Relaxed crystal structures

Ag2AlSn3Ge3 (P63/mmc), relaxed in r2SCAN:
{"group": "P6_3/mmc", "cell": {"a": 7.964, "c": 7.443}, "sites": [["Ag", "4f", "1/3", "2/3", 0.0475], ["Al", "2a", 0, 0, 0], ["Sn", "6h", 0.5279, 0.0558, 0.25], ["Ge", "6h", 0.133, 0.266, 0.25]]}

Ag2AlSn3Ge3 (Pmma), relaxed in r2SCAN:
{"group": "Pmma", "cell": {"a": 4.298, "b": 4.32, "c": 95.649}, "sites": [["Ge", "2e", 0.25, 0, 0.007], ["Sn", "2f", 0.25, 0.5, 0.0232], ["Ge", "2f", 0.75, 0.5, 0.0393], ["Sn", "2e", 0.75, 0, 0.0554], ["Ge", "2e", 0.25, 0, 0.0715], ["Sn", "2f", 0.25, 0.5, 0.0875], ["Ge", "2f", 0.75, 0.5, 0.1037], ["Sn", "2e", 0.75, 0, 0.1197], ["Ge", "2e", 0.25, 0, 0.1359], ["Sn", "2f", 0.25, 0.5, 0.1519], ["Ge", "2f", 0.75, 0.5, 0.168], ["Sn", "2e", 0.75, 0, 0.1841], ["Ge", "2e", 0.25, 0, 0.2002], ["Sn", "2f", 0.25, 0.5, 0.2163], ["Ge", "2f", 0.75, 0.5, 0.2324], ["Sn", "2e", 0.75, 0, 0.2485], ["Ge", "2e", 0.25, 0, 0.2646], ["Sn", "2f", 0.25, 0.5, 0.2807], ["Ge", "2f", 0.75, 0.5, 0.2968], ["Sn", "2e", 0.75, 0, 0.3129], ["Ge", "2e", 0.25, 0, 0.329], ["Sn", "2f", 0.25, 0.5, 0.3451], ["Ge", "2f", 0.75, 0.5, 0.3614], ["Sn", "2e", 0.75, 0, 0.3778], ["Ag", "2e", 0.25, 0, 0.3972], ["Ag", "2f", 0.75, 0.5, 0.3993], ["Al", "2f", 0.25, 0.5, 0.4161], ["Al", "2e", 0.75, 0, 0.4165], ["Ag", "2e", 0.25, 0, 0.4337], ["Ag", "2f", 0.75, 0.5, 0.4342], ["Ag", "2f", 0.25, 0.5, 0.4545], ["Ag", "2e", 0.75, 0, 0.4546], ["Al", "2e", 0.25, 0, 0.4722], ["Al", "2f", 0.75, 0.5, 0.4721], ["Ag", "2f", 0.25, 0.5, 0.4897], ["Ag", "2e", 0.75, 0, 0.4897]]}

Ag2AlSn3Ge3 (Imma), relaxed in r2SCAN:
{"group": "Imma", "cell": {"a": 4.701, "b": 4.402, "c": 43.698}, "sites": [["Sn", "4e", 0, 0.25, 0.0199], ["Ge", "4e", 0, 0.25, 0.4449], ["Al", "4e", 0, 0.25, 0.5864], ["Ge", "4e", 0, 0.25, 0.8788], ["Sn", "4e", 0, 0.25, 0.1622], ["Ge", "4e", 0, 0.25, 0.3047], ["Sn", "4e", 0, 0.25, 0.7313], ["Ag", "4e", 0, 0.25, 0.0873], ["Ag", "4e", 0, 0.25, 0.6495]]}

Ag2AlSn3Ge3 (Pmma), no spin, relaxed in r2SCAN:
{"group": "Pmma", "cell": {"a": 4.325, "b": 4.327, "c": 95.135}, "sites": [["Sn", "2e", 0.25, 0, 0.0093], ["Ge", "2f", 0.25, 0.5, 0.0253], ["Sn", "2f", 0.75, 0.5, 0.0415], ["Ge", "2e", 0.75, 0, 0.0576], ["Sn", "2e", 0.25, 0, 0.0738], ["Ge", "2f", 0.25, 0.5, 0.0899], ["Sn", "2f", 0.75, 0.5, 0.106], ["Ge", "2e", 0.75, 0, 0.1221], ["Sn", "2e", 0.25, 0, 0.1383], ["Ge", "2f", 0.25, 0.5, 0.1544], ["Sn", "2f", 0.75, 0.5, 0.1705], ["Ge", "2e", 0.75, 0, 0.1866], ["Sn", "2e", 0.25, 0, 0.2028], ["Ge", "2f", 0.25, 0.5, 0.2189], ["Sn", "2f", 0.75, 0.5, 0.235], ["Ge", "2e", 0.75, 0, 0.2512], ["Sn", "2e", 0.25, 0, 0.2673], ["Ge", "2f", 0.25, 0.5, 0.2834], ["Sn", "2f", 0.75, 0.5, 0.2996], ["Ge", "2e", 0.75, 0, 0.3157], ["Sn", "2e", 0.25, 0, 0.3319], ["Ge", "2f", 0.25, 0.5, 0.3481], ["Sn", "2f", 0.75, 0.5, 0.3643], ["Ge", "2e", 0.75, 0, 0.3811], ["Ag", "2e", 0.25, 0, 0.3975], ["Ag", "2f", 0.75, 0.5, 0.3995], ["Al", "2f", 0.25, 0.5, 0.4164], ["Al", "2e", 0.75, 0, 0.4166], ["Ag", "2e", 0.25, 0, 0.4338], ["Ag", "2f", 0.75, 0.5, 0.4344], ["Ag", "2f", 0.25, 0.5, 0.4545], ["Ag", "2e", 0.75, 0, 0.4548], ["Al", "2e", 0.25, 0, 0.4723], ["Al", "2f", 0.75, 0.5, 0.4722], ["Ag", "2f", 0.25, 0.5, 0.4898], ["Ag", "2e", 0.75, 0, 0.4897]]}

Ag2AlSn3Ge3 (P-3m1), relaxed in r2SCAN:
{"group": "P-3m1", "cell": {"a": 4.387, "c": 107.544}, "sites": [["Sn", "2c", 0, 0, 0.0132], ["Ge", "2d", "1/3", "2/3", 0.0213], ["Ge", "2d", "1/3", "2/3", 0.0442], ["Sn", "2d", "2/3", "1/3", 0.0523], ["Sn", "2d", "2/3", "1/3", 0.0788], ["Ge", "2c", 0, 0, 0.0868], ["Ge", "2c", 0, 0, 0.1098], ["Sn", "2d", "1/3", "2/3", 0.1178], ["Sn", "2d", "1/3", "2/3", 0.1443], ["Ge", "2d", "2/3", "1/3", 0.1523], ["Ge", "2d", "2/3", "1/3", 0.1753], ["Sn", "2c", 0, 0, 0.1833], ["Sn", "2c", 0, 0, 0.2098], ["Ge", "2d", "1/3", "2/3", 0.2179], ["Ge", "2d", "1/3", "2/3", 0.2408], ["Sn", "2d", "2/3", "1/3", 0.2488], ["Sn", "2d", "2/3", "1/3", 0.2753], ["Ge", "2c", 0, 0, 0.2834], ["Ge", "2c", 0, 0, 0.3063], ["Sn", "2d", "1/3", "2/3", 0.3143], ["Sn", "2d", "1/3", "2/3", 0.341], ["Ge", "2c", 0, 0, 0.3491], ["Ge", "2c", 0, 0, 0.3723], ["Sn", "2d", "2/3", "1/3", 0.3822], ["Ag", "2d", "1/3", "2/3", 0.3982], ["Al", "2c", 0, 0, 0.4074], ["Ag", "2d", "2/3", "1/3", 0.4122], ["Ag", "2d", "1/3", "2/3", 0.4249], ["Al", "2c", 0, 0, 0.4334], ["Ag", "2d", "2/3", "1/3", 0.4401], ["Ag", "2d", "1/3", "2/3", 0.4519], ["Al", "2c", 0, 0, 0.4601], ["Ag", "2d", "2/3", "1/3", 0.4672], ["Ag", "2d", "1/3", "2/3", 0.4788], ["Al", "2c", 0, 0, 0.4868], ["Ag", "2d", "2/3", "1/3", 0.4942]]}

Ag2AlSn3Ge3 (Cmcm), relaxed in r2SCAN:
{"group": "Cmcm", "cell": {"a": 4.304, "b": 97.22, "c": 4.33}, "sites": [["Ag", "4c", 0, 0.2125, 0.25], ["Ag", "4c", 0, 0.2873, 0.25], ["Ag", "4c", 0, 0.7323, 0.25], ["Ag", "4c", 0, 0.767, 0.25], ["Al", "4c", 0, 0.25, 0.25], ["Al", "4c", 0, 0.6963, 0.25], ["Sn", "4c", 0, 0.5091, 0.25], ["Sn", "4c", 0, 0.5724, 0.25], ["Sn", "4c", 0, 0.6356, 0.25], ["Sn", "4c", 0, 0.8327, 0.25], ["Sn", "4c", 0, 0.896, 0.25], ["Sn", "4c", 0, 0.9593, 0.25], ["Ge", "4c", 0, 0.0249, 0.25], ["Ge", "4c", 0, 0.0882, 0.25], ["Ge", "4c", 0, 0.1515, 0.25], ["Ge", "4c", 0, 0.3168, 0.25], ["Ge", "4c", 0, 0.3802, 0.25], ["Ge", "4c", 0, 0.4435, 0.25]]}

Ag2AlSn3Ge3 (Cmcm), no spin, relaxed in r2SCAN:
{"group": "Cmcm", "cell": {"a": 4.317, "b": 191.864, "c": 4.33}, "sites": [["Sn", "4c", 0, 0.5046, 0.25], ["Ge", "4c", 0, 0.0126, 0.25], ["Sn", "4c", 0, 0.9794, 0.25], ["Ge", "4c", 0, 0.4714, 0.25], ["Sn", "4c", 0, 0.5366, 0.25], ["Ge", "4c", 0, 0.0446, 0.25], ["Sn", "4c", 0, 0.9474, 0.25], ["Ge", "4c", 0, 0.4394, 0.25], ["Sn", "4c", 0, 0.5686, 0.25], ["Ge", "4c", 0, 0.0766, 0.25], ["Sn", "4c", 0, 0.9154, 0.25], ["Ge", "4c", 0, 0.4074, 0.25], ["Sn", "4c", 0, 0.6006, 0.25], ["Ge", "4c", 0, 0.1086, 0.25], ["Sn", "4c", 0, 0.8834, 0.25], ["Ge", "4c", 0, 0.3754, 0.25], ["Sn", "4c", 0, 0.6326, 0.25], ["Ge", "4c", 0, 0.1406, 0.25], ["Sn", "4c", 0, 0.8514, 0.25], ["Ge", "4c", 0, 0.3434, 0.25], ["Sn", "4c", 0, 0.6646, 0.25], ["Ge", "4c", 0, 0.1726, 0.25], ["Sn", "4c", 0, 0.8194, 0.25], ["Ge", "4c", 0, 0.3113, 0.25], ["Al", "4c", 0, 0.6953, 0.25], ["Ag", "4c", 0, 0.2035, 0.25], ["Ag", "4c", 0, 0.2964, 0.25], ["Ag", "4c", 0, 0.7135, 0.25], ["Ag", "4c", 0, 0.7862, 0.25], ["Al", "4c", 0, 0.2224, 0.25], ["Al", "4c", 0, 0.2776, 0.25], ["Ag", "4c", 0, 0.7311, 0.25], ["Ag", "4c", 0, 0.7689, 0.25], ["Ag", "4c", 0, 0.2413, 0.25], ["Ag", "4c", 0, 0.2587, 0.25], ["Al", "4c", 0, 0.75, 0.25]]}
